Relaxed point defects in ZnSiN2 (Pna21)

Each is one defect in a periodic cell, named by the atoms that it adds and removes. Nearby atoms may have rearranged, and its site needn't be the most stable one. Unless it was free, the lattice is the bulk crystal's, which may come from another functional.

Zn in place of one N atom (N31Si16Zn17, charge +2, atomic moments summing to 0.6 μB), loosely relaxed in r2SCAN:
64
Lattice="-5.2347 -6.2535 5.022 5.2347 -6.2535 5.022 -5.2347 6.2535 5.022" pbc="T T T"
N 0.581 -2.181 2.04
N -2.022 -0.921 2.029
Si -0.352 -0.814 2.529
N -2.831 -2.499 4.234
N -0.278 -0.604 4.256
N -0.523 -4.062 4.526
N -3.168 -5.268 4.573
N 2.08 -5.29 4.556
N -3.175 0.951 4.563
Si -4.823 -5.468 5.044
Si 0.411 -5.442 5.022
Si -2.176 -3.91 5.028
Si 2.994 -3.884 5.029
Zn 0.449 -2.334 5.04
Zn -2.162 -0.768 5.04
Si -4.85 0.795 5.03
Zn -4.797 3.915 5.034
Si -2.262 2.359 5.065
N 0.322 -5.625 6.747
Zn -4.926 -2.497 6.72
N -4.911 -5.659 6.777
N -2.177 -3.808 6.769
N 2.908 -3.694 6.773
N -4.955 0.634 6.766
N -2.349 2.504 6.79
N 0.579 -8.414 7.101
N -2.055 -7.201 7.055
N 0.556 -2.174 7.07
N -2.02 -0.944 7.066
Si 2.299 -8.576 7.505
Si -0.4 -6.988 7.501
Zn 2.137 -5.506 7.549
Zn -3.066 0.754 7.549
Zn -5.652 2.384 7.534
Si -2.992 -8.59 7.554
Zn -3.03 -5.466 7.553
Zn -0.337 -3.916 7.569
Si -2.767 -2.416 7.569
Si -0.352 -0.769 7.557
Si -5.831 -0.586 7.591
Zn -5.985 -4.351 7.725
N -2.89 -8.74 9.288
N -0.312 -6.831 9.25
N -8.135 -2.499 9.292
N -2.869 -2.498 9.294
N -5.542 -0.585 9.291
N -0.263 -0.596 9.285
Zn 0.444 -8.637 9.4
N -0.549 -10.317 9.608
N -3.178 -5.283 9.575
N -5.803 -4.069 9.63
N -0.547 -4.068 9.583
Zn -4.784 -2.331 10.005
Zn -2.147 -0.75 10.041
Zn -2.194 -7.008 10.053
Si -4.83 -5.478 10.071
Si -2.215 -3.916 10.061
Zn -7.44 -0.766 10.069
N -4.957 -5.624 11.792
N -2.306 -3.733 11.784
N -2.216 -7.084 12.111
Zn -5.718 -3.935 12.488
Si -3.028 -8.552 12.594
Zn -3.136 -5.365 12.594

Zn in place of one N atom (N31Si16Zn17, charge +4, atomic moments summing to 0.6 μB), loosely relaxed in r2SCAN:
64
Lattice="-5.2347 -6.2535 5.022 5.2347 -6.2535 5.022 -5.2347 6.2535 5.022" pbc="T T T"
N 0.576 -2.092 2.057
N -2.029 -0.905 2.066
Si -0.441 -0.883 2.691
N -2.912 -2.511 4.254
N -0.283 -0.599 4.374
N -3.23 -5.329 4.488
N -0.572 -4.093 4.543
N 2.059 -5.334 4.556
N -3.203 0.938 4.557
Si 0.38 -5.489 5.027
Si 3.004 -3.961 5.041
Si -2.235 -3.921 4.964
Zn 0.469 -2.414 5.01
Zn -4.792 -2.301 4.997
Zn -2.253 -0.769 5.021
Si -4.871 0.777 5.033
Zn -4.801 3.906 5.041
Si -2.305 2.325 5.069
Zn -4.464 -4.871 6.233
N -2.506 -3.867 6.733
N 0.282 -5.626 6.761
N 2.933 -3.774 6.779
N -4.966 0.604 6.768
N -2.411 2.491 6.796
N 0.542 -2.264 7.008
N -2.117 -1.037 7.003
N 0.599 -8.389 7.055
N -2.037 -7.226 7.057
N -4.72 -2.211 7.056
N -7.294 -1.009 7.071
Si -0.355 -7.019 7.539
Si -3.06 -2.389 7.547
Si -0.481 -0.979 7.48
Zn -5.641 2.34 7.536
Si -2.999 -8.593 7.577
Si 2.253 -8.575 7.556
Zn 2.15 -5.463 7.554
Zn -0.432 -3.956 7.552
Si -5.63 -0.785 7.551
Zn -3.087 0.734 7.554
Zn -2.741 -5.568 7.829
Zn -5.857 -3.675 7.818
N -0.344 -0.718 9.186
N -2.882 -8.799 9.294
N -0.311 -6.866 9.27
N -8.16 -2.534 9.275
N -2.917 -2.523 9.268
N -5.546 -0.625 9.278
N -0.508 -10.397 9.617
N -0.573 -4.075 9.572
N -3.176 -5.311 9.726
N -5.814 -4.077 9.738
Zn -7.428 -0.817 10.038
Zn -2.145 -7.117 10.087
Si -2.218 -3.871 10.081
Zn -4.764 -2.29 10.057
Zn -2.173 -0.777 10.058
Si -4.845 -5.451 10.172
N -2.291 -3.697 11.806
N -4.96 -5.649 12.026
Zn -2.8 -5.493 12.387
Zn -5.773 -3.689 12.357
Si -3.034 -8.635 12.565
Si -4.857 -5.47 13.956

Zn in place of one N atom (N31Si16Zn17, charge -2, atomic moments summing to 0.7 μB), loosely relaxed in r2SCAN:
64
Lattice="-5.2347 -6.2535 5.022 5.2347 -6.2535 5.022 -5.2347 6.2535 5.022" pbc="T T T"
N -2.038 -0.928 2.034
N 0.563 -2.179 2.06
Si -0.374 -0.804 2.541
N -2.774 -2.508 4.189
N -0.265 -0.63 4.273
N 2.05 -5.312 4.531
N -0.512 -4.043 4.543
N -3.18 -5.242 4.613
N -3.205 0.923 4.579
Zn -4.778 -2.305 4.712
Si 0.387 -5.454 5.023
Si 2.994 -3.915 5.011
Si -4.881 0.779 5.041
Zn -4.788 3.91 5.047
Si -4.852 -5.436 5.053
Si -2.175 -3.881 5.054
Zn 0.453 -2.342 5.064
Zn -2.197 -0.808 5.079
Si -2.276 2.316 5.083
N 0.335 -5.655 6.738
N 2.811 -3.757 6.74
N -4.94 -5.691 6.772
N -2.072 -3.81 6.785
N -5.015 0.703 6.772
N -2.391 2.493 6.799
Zn -4.796 -2.406 6.879
N 0.566 -8.423 7.131
N -2.076 -7.21 7.052
N 0.581 -2.171 7.089
N -1.93 -0.927 7.083
Si 2.248 -8.58 7.508
Si -0.393 -7.024 7.49
Zn -3.058 -5.408 7.537
Si -2.788 -2.401 7.538
Si -5.815 -0.673 7.527
Zn -3.103 0.692 7.529
Si -3.007 -8.593 7.558
Zn 2.161 -5.501 7.56
Zn -0.289 -3.935 7.58
Si -0.303 -0.758 7.578
Zn -5.682 2.391 7.558
Zn -5.866 -4.157 7.681
N -0.368 -6.764 9.193
N -2.901 -8.75 9.287
N -8.127 -2.536 9.286
N -2.736 -2.469 9.318
N -0.215 -0.613 9.305
N -5.625 -0.513 9.289
Zn -4.813 -2.412 9.351
N -0.617 -10.4 9.488
N -3.186 -5.265 9.576
N -0.531 -4.058 9.592
N -5.87 -4.179 9.7
Zn -2.138 -0.741 10.048
Zn -2.165 -7.027 10.08
Si -4.839 -5.493 10.094
Si -2.203 -3.897 10.069
Zn -7.442 -0.772 10.065
N -4.917 -5.617 11.814
N -2.316 -3.73 11.785
N -2.269 -7.051 12.127
Zn -5.698 -3.882 12.474
Si -2.989 -8.572 12.573
Zn -3.117 -5.348 12.634

Zn in place of one Si atom (N32Si15Zn17, charge -2), loosely relaxed in r2SCAN:
64
Lattice="-5.2347 -6.2535 5.022 5.2347 -6.2535 5.022 -5.2347 6.2535 5.022" pbc="T T T"
N 0.546 -2.16 2.038
N -2.054 -0.945 2.051
Si -0.381 -0.753 2.564
N -2.897 -2.525 4.235
N -0.332 -0.637 4.312
N -2.956 -5.335 4.476
N 2.06 -5.284 4.542
N -0.499 -4.047 4.54
N -3.191 0.961 4.535
Zn -4.839 -5.456 5.034
Si 0.397 -5.464 5.01
Si -2.19 -3.933 4.993
Si 2.99 -3.857 4.998
Zn -4.804 -2.368 5.009
Zn 0.425 -2.337 5.031
Zn -2.213 -0.79 5.012
Si -4.859 0.785 5.012
Si -2.248 2.351 5.029
Zn -4.808 3.921 5.02
N 0.287 -5.638 6.746
N -2.307 -3.74 6.74
N 2.888 -3.739 6.749
N -4.948 0.617 6.747
N -2.369 2.517 6.754
N 0.576 -8.423 7.039
N -4.934 -5.604 6.987
N -4.671 -2.177 7.048
N 0.574 -2.187 7.032
N -7.274 -0.967 7.038
N -2.086 -0.959 7.018
N -2.04 -7.22 7.059
Si -3.022 -8.586 7.537
Si 2.24 -8.596 7.529
Si -0.375 -7.041 7.524
Zn -3.062 -5.473 7.516
Zn 2.189 -5.47 7.509
Zn -5.685 -3.905 7.524
Zn -0.432 -3.901 7.526
Si -3.003 -2.358 7.521
Si -5.609 -0.787 7.524
Si -0.408 -0.819 7.542
Zn -3.046 0.773 7.537
Zn -5.669 2.357 7.525
N -0.392 -0.79 9.215
N -2.977 -8.721 9.266
N -0.281 -6.858 9.254
N -8.136 -2.512 9.261
N -2.932 -2.535 9.253
N -5.48 -0.619 9.251
N -0.657 -10.145 9.488
N -3.185 -5.313 9.596
N -5.813 -4.076 9.603
N -0.576 -4.093 9.562
Zn -2.175 -7.036 10.027
Si -2.246 -3.913 10.038
Zn -4.796 -2.353 10.033
Zn -7.405 -0.776 10.036
Zn -2.154 -0.766 10.04
Si -4.867 -5.482 10.061
N -4.958 -5.655 11.795
N -2.319 -3.729 11.766
Si -3 -8.597 12.548
Zn -3.061 -5.474 12.571
Zn -5.688 -3.918 12.567

Zn in place of one Si atom (N32Si15Zn17, charge -1, atomic moments summing to 0.8 μB), relaxed in r2SCAN:
64
Lattice="-5.2347 -6.2535 5.022 5.2347 -6.2535 5.022 -5.2347 6.2535 5.022" pbc="T T T"
N 0.551 -2.159 2.045
N -2.058 -0.946 2.048
Si -0.388 -0.759 2.561
N -2.899 -2.514 4.237
N -0.318 -0.641 4.305
N -2.964 -5.309 4.455
N 2.061 -5.304 4.545
N -0.5 -4.048 4.539
N -3.192 0.961 4.539
Zn -4.82 -5.493 5.036
Si 0.394 -5.468 5.016
Si -2.186 -3.904 5.001
Si 2.976 -3.892 5.025
Zn -4.79 -2.346 5.016
Zn 0.437 -2.337 5.03
Zn -2.206 -0.779 5.013
Si -4.859 0.785 5.017
Si -2.248 2.351 5.026
Zn -4.813 3.91 5.028
N 0.286 -5.638 6.749
N -2.311 -3.736 6.741
N 2.893 -3.745 6.761
N -4.95 0.618 6.751
N -2.357 2.512 6.755
N 0.568 -8.423 7.045
N -4.947 -5.601 6.965
N -4.674 -2.172 7.049
N 0.571 -2.187 7.032
N -7.279 -0.967 7.041
N -2.083 -0.955 7.021
N -2.049 -7.211 7.056
Si -3.014 -8.59 7.527
Si 2.237 -8.598 7.527
Si -0.379 -7.037 7.526
Zn -3.063 -5.464 7.517
Zn 2.184 -5.475 7.521
Zn -5.68 -3.894 7.54
Zn -0.433 -3.903 7.529
Si -3.005 -2.351 7.522
Si -5.614 -0.783 7.526
Si -0.408 -0.815 7.528
Zn -3.051 0.772 7.533
Zn -5.672 2.354 7.52
N -0.387 -0.779 9.213
N -2.935 -8.746 9.264
N -0.287 -6.862 9.259
N -8.145 -2.506 9.267
N -2.934 -2.531 9.254
N -5.501 -0.616 9.258
N -0.64 -10.153 9.488
N -3.185 -5.312 9.587
N -5.812 -4.076 9.6
N -0.575 -4.09 9.561
Zn -2.178 -7.03 10.031
Si -2.247 -3.911 10.036
Zn -4.801 -2.352 10.035
Zn -7.405 -0.778 10.036
Zn -2.165 -0.788 10.045
Si -4.865 -5.48 10.055
N -4.955 -5.651 11.79
N -2.322 -3.729 11.764
Zn -3.057 -5.475 12.541
Zn -5.681 -3.919 12.541
Si -3.004 -8.597 12.553

Si in place of one N atom (N31Si17Zn16, charge +1), relaxed in r2SCAN:
64
Lattice="-5.2347 -6.2535 5.022 5.2347 -6.2535 5.022 -5.2347 6.2535 5.022" pbc="T T T"
N 0.577 -2.185 2.032
N -2.033 -0.933 2.032
Si -0.362 -0.811 2.514
N -2.86 -2.498 4.231
N -0.27 -0.599 4.238
N 2.029 -5.317 4.548
N -0.538 -4.045 4.547
N -3.187 -5.252 4.58
N -3.168 0.936 4.566
Si -4.854 -5.476 5.006
Si -2.198 -3.889 5.05
Si 2.97 -3.923 4.987
Zn 0.45 -2.327 5.03
Zn -2.154 -0.783 5.034
Si -4.843 0.762 5.04
Si -2.253 2.355 5.032
Zn -4.79 3.891 5.024
Si 0.374 -5.434 5.063
N -4.922 -5.674 6.742
N 2.847 -3.73 6.733
N 0.317 -5.63 6.785
N -2.167 -3.779 6.79
N -4.961 0.62 6.781
N -2.352 2.508 6.754
Si -4.786 -2.327 6.863
N 0.575 -8.422 7.064
N -2.058 -7.201 7.07
N 0.565 -2.169 7.053
N -1.967 -0.912 7.063
Si -2.993 -8.594 7.541
Si 2.269 -8.584 7.516
Si -0.39 -7.019 7.519
Zn -3.03 -5.445 7.534
Si -0.318 -0.752 7.536
Zn -3.06 0.753 7.543
Zn -5.658 2.381 7.549
Zn 2.148 -5.507 7.552
Zn -5.942 -4.249 7.594
Zn -0.339 -3.911 7.577
Si -2.743 -2.358 7.602
Si -5.828 -0.607 7.661
N -2.901 -8.754 9.271
N -0.299 -6.87 9.262
N -8.134 -2.509 9.265
N -2.819 -2.495 9.329
N -0.241 -0.637 9.27
N -5.612 -0.55 9.368
N -0.638 -10.433 9.456
Zn 0.389 -8.733 9.638
N -3.161 -5.281 9.562
N -5.789 -4.056 9.561
N -0.534 -4.096 9.594
Si -4.819 -5.466 10.037
Zn -4.766 -2.297 9.992
Zn -2.138 -0.741 10.047
Zn -2.183 -7.025 10.064
Si -2.196 -3.92 10.076
Zn -7.486 -0.763 10.088
N -4.936 -5.609 11.756
N -2.301 -3.737 11.797
N -2.212 -7.078 12.122
Zn -5.711 -3.921 12.464
Si -3.021 -8.559 12.564
Zn -3.127 -5.37 12.596

Si in place of one N atom (N31Si17Zn16, charge +3, atomic moments summing to 1.2 μB), loosely relaxed in r2SCAN:
64
Lattice="-5.2347 -6.2535 5.022 5.2347 -6.2535 5.022 -5.2347 6.2535 5.022" pbc="T T T"
N 0.59 -2.164 2.018
N -1.988 -0.91 2.029
Si -0.366 -0.887 2.624
N -2.923 -2.509 4.247
N -0.303 -0.627 4.301
N -3.165 -5.343 4.386
N 2.033 -5.314 4.541
N -3.207 0.936 4.537
N -0.596 -4.072 4.6
Si -2.282 -3.943 4.943
Si 0.367 -5.476 5.03
Si 2.967 -3.918 5
Zn 0.433 -2.372 5.029
Zn -4.822 -2.334 5.002
Zn -2.228 -0.778 5.018
Si -4.871 0.778 5.024
Si -2.288 2.327 5.045
Zn -4.813 3.914 5.015
N -2.731 -3.952 6.712
N 2.882 -3.74 6.741
N 0.285 -5.645 6.768
Si -4.302 -5.009 6.809
N -4.975 0.649 6.757
N -2.371 2.463 6.77
N 0.63 -8.437 7.033
N -1.976 -7.299 7.012
N 0.53 -2.209 7.039
N -4.73 -2.102 7.038
N -2.09 -1.056 7.013
N -7.319 -0.961 7.078
Si -2.984 -8.636 7.54
Si 2.28 -8.583 7.538
Si -0.304 -7.09 7.517
Zn 2.201 -5.473 7.535
Si -3.095 -2.358 7.548
Si -0.436 -0.834 7.484
Si -5.657 -0.723 7.547
Zn -3.082 0.731 7.528
Zn -0.284 -3.929 7.571
Zn -5.662 2.345 7.558
Zn -5.874 -3.618 7.712
Zn -2.396 -5.669 7.96
N -0.34 -0.65 9.216
N -2.938 -8.767 9.269
N -0.326 -6.862 9.25
N -8.174 -2.53 9.266
N -2.933 -2.52 9.26
N -5.548 -0.604 9.275
N -0.607 -10.29 9.461
N -0.591 -4.082 9.542
N -5.829 -4.061 9.638
Si 0.366 -11.687 9.652
N -3.174 -5.3 9.684
Zn -4.802 -2.315 10.045
Zn -7.424 -0.811 10.013
Zn -2.202 -0.773 10.03
Zn -2.162 -7.138 10.12
Si -4.879 -5.466 10.07
Si -2.234 -3.866 10.079
N -4.991 -5.66 11.792
N -2.28 -3.712 11.797
Zn -3.044 -5.477 12.39
Zn -5.695 -3.868 12.427
Si -3.04 -8.599 12.56

Si in place of one N atom (N31Si17Zn16, charge +5), loosely relaxed in r2SCAN:
64
Lattice="-5.2347 -6.2535 5.022 5.2347 -6.2535 5.022 -5.2347 6.2535 5.022" pbc="T T T"
N 0.59 -2.097 2.077
N -2.007 -0.893 2.056
Si -0.415 -0.863 2.675
N -2.914 -2.506 4.232
N -0.273 -0.607 4.363
N -3.335 -5.334 4.645
N 2.075 -5.331 4.571
N -0.582 -4.091 4.554
N -3.21 0.938 4.559
Si -2.228 -3.899 4.94
Si 0.387 -5.479 5.033
Zn 0.494 -2.415 5.001
Zn -4.769 -2.227 4.994
Zn -2.24 -0.761 5.007
Si 3.025 -3.972 5.098
Si -4.872 0.783 5.052
Si -2.318 2.326 5.07
Zn -4.798 3.922 5.072
Si -4.358 -4.735 6.097
N -2.762 -3.895 6.651
N 0.276 -5.62 6.766
N 2.935 -3.77 6.819
N -4.972 0.609 6.783
N -2.407 2.473 6.804
N 0.609 -8.367 7.048
N 0.554 -2.268 6.999
N -2.128 -1.068 6.98
N -2.037 -7.235 7.07
N -4.769 -2.199 7.064
N -7.319 -0.989 7.089
Si 2.263 -8.555 7.54
Si -0.362 -7.014 7.543
Si -3.111 -2.373 7.541
Si -0.502 -1.018 7.476
Zn -5.639 2.354 7.537
Si -2.985 -8.613 7.593
Zn 2.166 -5.477 7.561
Zn -0.267 -3.966 7.626
Si -5.658 -0.771 7.569
Zn -3.088 0.728 7.565
Zn -2.779 -5.606 7.847
Zn -5.818 -3.791 7.802
N -2.925 -2.522 9.249
N -0.366 -0.741 9.171
N -2.837 -8.825 9.308
N -0.319 -6.847 9.272
N -8.172 -2.526 9.295
N -5.558 -0.604 9.29
N -0.574 -4.066 9.581
N -3.175 -5.311 9.744
N -0.414 -10.463 9.803
N -5.816 -4.074 9.755
Zn -4.763 -2.267 10.035
Zn -2.134 -7.137 10.09
Si -4.852 -5.458 10.148
Si -2.22 -3.857 10.067
Zn -7.421 -0.831 10.064
Zn -2.177 -0.782 10.059
N -2.291 -3.683 11.797
N -4.965 -5.649 12.043
Zn -2.822 -5.486 12.23
Zn -5.742 -3.676 12.197
Si -3.023 -8.63 12.588
Si -4.89 -5.503 13.897

Si in place of one N atom (N31Si17Zn16, charge +7), loosely relaxed in r2SCAN:
64
Lattice="-5.2347 -6.2535 5.022 5.2347 -6.2535 5.022 -5.2347 6.2535 5.022" pbc="T T T"
N 0.595 -2.214 1.987
N -2.026 -0.983 2.099
Si -0.263 -0.804 2.443
N -2.984 -2.531 4.244
Zn -2.029 -0.854 4.208
N -0.156 -0.636 4.187
N -3.199 -5.31 4.532
N -0.593 -4.075 4.56
N 2.034 -5.301 4.75
N -3.18 0.833 4.739
Si -5.015 0.747 4.877
Si -4.858 -5.476 5.011
Si -2.273 -3.936 5.012
Zn -4.798 3.906 5.014
Si 0.334 -5.446 5.088
Si 3.009 -3.854 5.101
Zn 0.454 -2.346 5.054
Si -2.207 2.383 5.056
Si -3.176 -0.224 6.11
N -4.742 0.166 6.637
N -4.913 -5.641 6.731
N 0.244 -5.632 6.799
N -2.383 -3.761 6.755
N 2.924 -3.715 6.822
N -2.325 2.51 6.778
N 0.537 -8.447 7.009
N -2.083 -7.203 7.034
N 0.527 -2.196 7.073
N -2.101 -0.933 7.144
Zn 2.154 -5.503 7.274
Si 2.18 -8.649 7.468
Si -0.434 -7.063 7.476
Zn -0.376 -3.927 7.54
Si -2.992 -8.568 7.551
Zn -3.063 -5.509 7.562
Zn -5.841 -4.197 7.62
Si -0.283 -0.752 7.561
Si -2.612 -2.475 7.734
Si -5.894 -0.56 7.692
Zn -5.76 2.589 7.65
Zn -3.062 1.229 7.949
N -0.352 -6.923 9.212
N -2.922 -8.783 9.278
N -8.167 -2.551 9.29
N -5.544 -0.614 9.303
N -0.311 -0.626 9.272
N -2.898 -2.514 9.356
N -0.602 -10.362 9.572
N -3.174 -5.308 9.576
N -5.807 -4.101 9.567
N -0.581 -4.072 9.602
Zn 0.321 -8.691 9.677
Zn -2.25 -7.047 10.006
Si -4.826 -5.485 10.041
Zn -4.846 -2.382 10.011
Si -2.247 -3.972 10.104
Zn -7.522 -0.79 10.086
Zn -2.149 -0.763 10.08
N -4.972 -5.633 11.763
N -2.306 -3.788 11.818
N -2.114 -7.204 12.056
Zn -5.673 -3.926 12.525
Si -3.041 -8.608 12.606
Zn -3.147 -5.434 12.577

Si in place of one N atom (N31Si17Zn16, charge -1), loosely relaxed in r2SCAN:
64
Lattice="-5.2347 -6.2535 5.022 5.2347 -6.2535 5.022 -5.2347 6.2535 5.022" pbc="T T T"
N -2.042 -0.938 2.029
N 0.565 -2.191 2.051
Si -0.373 -0.81 2.522
N -2.84 -2.505 4.188
N -0.272 -0.623 4.255
N 2.035 -5.314 4.53
N -0.535 -4.042 4.545
N -3.187 -5.249 4.592
N -3.19 0.927 4.57
Zn -4.813 -2.373 4.732
Si -4.861 -5.458 5.029
Si 0.377 -5.441 5.039
Si -2.201 -3.877 5.042
Si 2.984 -3.923 5.003
Zn 0.454 -2.337 5.047
Zn -2.18 -0.801 5.048
Si -4.866 0.773 5.032
Zn -4.785 3.898 5.036
Si -2.258 2.326 5.06
N -4.941 -5.708 6.746
N 2.814 -3.764 6.732
N 0.315 -5.637 6.755
N -2.145 -3.768 6.778
N -4.995 0.702 6.769
N -2.37 2.506 6.778
Si -4.794 -2.401 6.91
N 0.565 -8.418 7.023
N -2.074 -7.204 7.053
N 0.581 -2.166 7.07
N -1.944 -0.91 7.071
Si -3.004 -8.593 7.549
Si 2.248 -8.587 7.496
Si -0.398 -7.018 7.493
Zn -3.065 -5.417 7.52
Zn -3.085 0.733 7.525
Zn 2.164 -5.497 7.552
Zn -5.837 -4.16 7.646
Zn -0.33 -3.916 7.561
Si -2.786 -2.35 7.584
Si -0.306 -0.757 7.556
Si -5.76 -0.636 7.587
Zn -5.681 2.391 7.552
N -0.327 -6.818 9.207
N -2.899 -8.752 9.279
N -8.126 -2.53 9.273
N -2.789 -2.477 9.332
N -0.229 -0.632 9.285
N -5.609 -0.538 9.328
N -0.629 -10.416 9.462
N -3.177 -5.277 9.56
N -0.538 -4.075 9.575
N -5.834 -4.134 9.663
Zn -4.787 -2.341 9.871
Zn -2.137 -0.736 10.046
Zn -2.167 -7.025 10.065
Si -4.834 -5.487 10.068
Si -2.203 -3.911 10.061
Zn -7.467 -0.767 10.063
N -4.906 -5.622 11.791
N -2.318 -3.739 11.78
N -2.194 -7.093 12.116
Zn -5.701 -3.907 12.478
Si -2.992 -8.584 12.561
Zn -3.095 -5.387 12.608

Si in place of one N atom (N31Si17Zn16, charge -3), loosely relaxed in r2SCAN:
64
Lattice="-5.2347 -6.2535 5.022 5.2347 -6.2535 5.022 -5.2347 6.2535 5.022" pbc="T T T"
N 0.536 -2.153 2.041
N -2.032 -1.011 1.989
Si -0.401 -0.72 2.525
N -2.833 -2.507 4.214
N -0.239 -0.603 4.278
N 2.042 -5.319 4.459
N -3.168 -5.24 4.565
N -0.518 -4.038 4.563
N -3.236 0.863 4.697
Zn -4.813 -2.38 4.805
Si 2.962 -3.886 4.902
Si -2.191 2.273 4.912
Si -4.851 -5.446 5.001
Si -2.185 -3.881 5.049
Zn -2.151 -0.796 5.037
Zn -4.766 3.909 5.036
Si 0.414 -5.431 5.057
Zn 0.508 -2.333 5.052
Si -4.891 0.752 5.082
N 2.607 -3.605 6.501
N -4.824 -5.742 6.683
N -2.425 2.523 6.688
N 0.392 -5.632 6.779
N -2.143 -3.771 6.783
N -5.058 0.672 6.81
N -2.03 -7.182 7.015
Si -4.91 -2.549 7.005
N 0.591 -8.394 7.075
N 0.506 -2.161 7.096
N -2.004 -0.924 7.073
Si -3.012 -8.569 7.453
Si 2.256 -8.595 7.514
Si -0.357 -7.003 7.51
Zn -3.046 -5.425 7.529
Zn -3.109 0.767 7.456
Zn 2.369 -5.433 7.646
Zn -0.308 -3.935 7.571
Si -2.839 -2.373 7.584
Si -0.364 -0.771 7.572
Si -5.782 -0.679 7.61
Zn -5.667 2.416 7.56
Zn -6.027 -4.352 7.744
N -2.892 -8.719 9.155
N -0.337 -6.833 9.234
N -8.125 -2.537 9.216
N -2.768 -2.482 9.333
N -0.254 -0.624 9.287
N -0.624 -10.407 9.408
N -5.594 -0.531 9.35
N -3.147 -5.287 9.575
N -0.532 -4.084 9.597
Zn -4.742 -2.291 9.93
N -5.68 -4.025 9.973
Zn -7.467 -0.78 10.039
Zn -2.177 -7.054 10.055
Si -4.799 -5.469 10.121
Si -2.193 -3.911 10.075
Zn -2.145 -0.719 10.051
N -4.891 -5.685 11.834
N -2.327 -3.756 11.794
N -2.213 -7.075 12.107
Zn -5.731 -3.897 12.369
Si -3.04 -8.564 12.499
Zn -3.097 -5.389 12.611

Si in place of one N atom (N31Si17Zn16, charge +4, atomic moments summing to 0.6 μB), loosely relaxed in r2SCAN:
64
Lattice="-5.2347 -6.2535 5.022 5.2347 -6.2535 5.022 -5.2347 6.2535 5.022" pbc="T T T"
N 0.6 -2.161 2.074
N -1.975 -0.893 2.052
Si -0.312 -0.784 2.573
N -2.926 -2.517 4.246
N -0.252 -0.589 4.317
N 2.05 -5.333 4.566
N -0.61 -4.091 4.583
N -3.203 0.933 4.56
N -3.356 -5.339 4.672
Si 0.368 -5.474 5.048
Si -2.268 -3.915 4.979
Zn 0.468 -2.393 4.973
Zn -4.784 -2.271 5.029
Zn -2.203 -0.772 4.975
Si 3.004 -3.975 5.088
Si -4.869 0.786 5.053
Si -2.303 2.322 5.061
Zn -4.798 3.911 5.071
Si -4.448 -4.86 6.207
N -2.746 -3.921 6.703
N 0.282 -5.622 6.781
N 2.922 -3.76 6.809
N -4.985 0.651 6.785
N -2.382 2.453 6.798
N 0.553 -2.267 6.986
N -2.118 -1.075 6.964
N 0.631 -8.364 7.051
N -2.015 -7.266 7.07
N -4.747 -2.108 7.075
N -7.319 -0.979 7.096
Si -3.114 -2.372 7.542
Si -0.496 -1.015 7.464
Si -2.98 -8.64 7.583
Si 2.292 -8.547 7.55
Si -0.346 -7.022 7.556
Zn 2.187 -5.479 7.557
Zn -0.317 -3.957 7.6
Si -5.654 -0.731 7.575
Zn -3.09 0.716 7.553
Zn -5.64 2.377 7.561
Zn -5.793 -3.708 7.76
Zn -2.76 -5.643 7.852
N -0.37 -0.754 9.161
N -2.848 -8.824 9.303
N -0.311 -6.858 9.286
N -8.172 -2.53 9.29
N -2.925 -2.516 9.255
N -5.58 -0.592 9.302
N -0.573 -4.069 9.568
N -3.166 -5.306 9.742
N -5.807 -4.057 9.737
N -0.465 -10.481 9.774
Zn -4.763 -2.255 10.036
Zn -2.133 -7.143 10.096
Si -4.851 -5.45 10.123
Si -2.215 -3.853 10.067
Zn -7.443 -0.825 10.067
Zn -2.183 -0.78 10.065
N -2.289 -3.685 11.799
N -4.963 -5.651 12.035
Zn -2.84 -5.48 12.243
Zn -5.722 -3.679 12.209
Si -3.028 -8.628 12.582
Si -4.905 -5.501 13.918

Si in place of one N atom (N31Si17Zn16, charge +6, atomic moments summing to 0.6 μB), loosely relaxed in r2SCAN:
64
Lattice="-5.2347 -6.2535 5.022 5.2347 -6.2535 5.022 -5.2347 6.2535 5.022" pbc="T T T"
N 0.608 -2.214 1.986
N -2.014 -0.981 2.083
Si -0.266 -0.812 2.446
N -2.93 -2.558 4.211
N -0.141 -0.644 4.186
Zn -2.012 -0.836 4.277
N -3.18 -5.33 4.526
N -0.567 -4.095 4.542
N 2.059 -5.302 4.708
Zn -4.834 -2.402 4.818
N -3.204 0.773 4.8
Si -5.006 0.822 4.9
Si -4.847 -5.471 5.009
Si -2.241 -3.953 4.998
Zn 0.462 -2.364 5.041
Zn -4.797 3.93 5.007
Si 0.367 -5.455 5.087
Si 3.02 -3.861 5.082
Si -2.223 2.327 5.094
Si -3.457 -0.502 6.101
N -4.903 -5.645 6.73
N -2.346 -3.762 6.738
N -4.848 0.427 6.729
N 0.268 -5.63 6.806
N 2.92 -3.726 6.81
N -2.291 2.528 6.8
N 0.558 -8.434 7.024
N -2.061 -7.195 7.062
N 0.522 -2.18 7.066
N -2.131 -0.884 7.107
Zn 2.172 -5.514 7.305
Si 2.211 -8.647 7.466
Si -0.405 -7.058 7.508
Zn -3.047 -5.497 7.549
Zn -0.405 -3.904 7.508
Si -0.327 -0.747 7.542
Si -2.976 -8.576 7.558
Zn -5.839 -4.192 7.616
Si -2.757 -2.436 7.644
Zn -5.702 2.507 7.591
Si -5.923 -0.509 7.708
Zn -3.016 1.135 7.864
N -2.909 -8.774 9.286
N -0.333 -6.893 9.266
N -8.171 -2.594 9.297
N -2.941 -2.508 9.304
N -5.545 -0.62 9.315
N -0.32 -0.608 9.26
N -0.593 -4.028 9.55
N -0.56 -10.322 9.594
N -3.169 -5.303 9.565
N -5.819 -4.122 9.567
Zn -2.245 -7.044 10.021
Si -4.821 -5.49 10.039
Zn -4.864 -2.391 10.024
Si -2.259 -3.939 10.06
Zn -7.514 -0.822 10.102
Zn -2.161 -0.781 10.06
N -4.968 -5.627 11.763
N -2.292 -3.783 11.782
N -2.127 -7.217 12.071
Si -3.052 -8.627 12.608
Zn -3.147 -5.422 12.563
Zn -5.651 -3.905 12.555
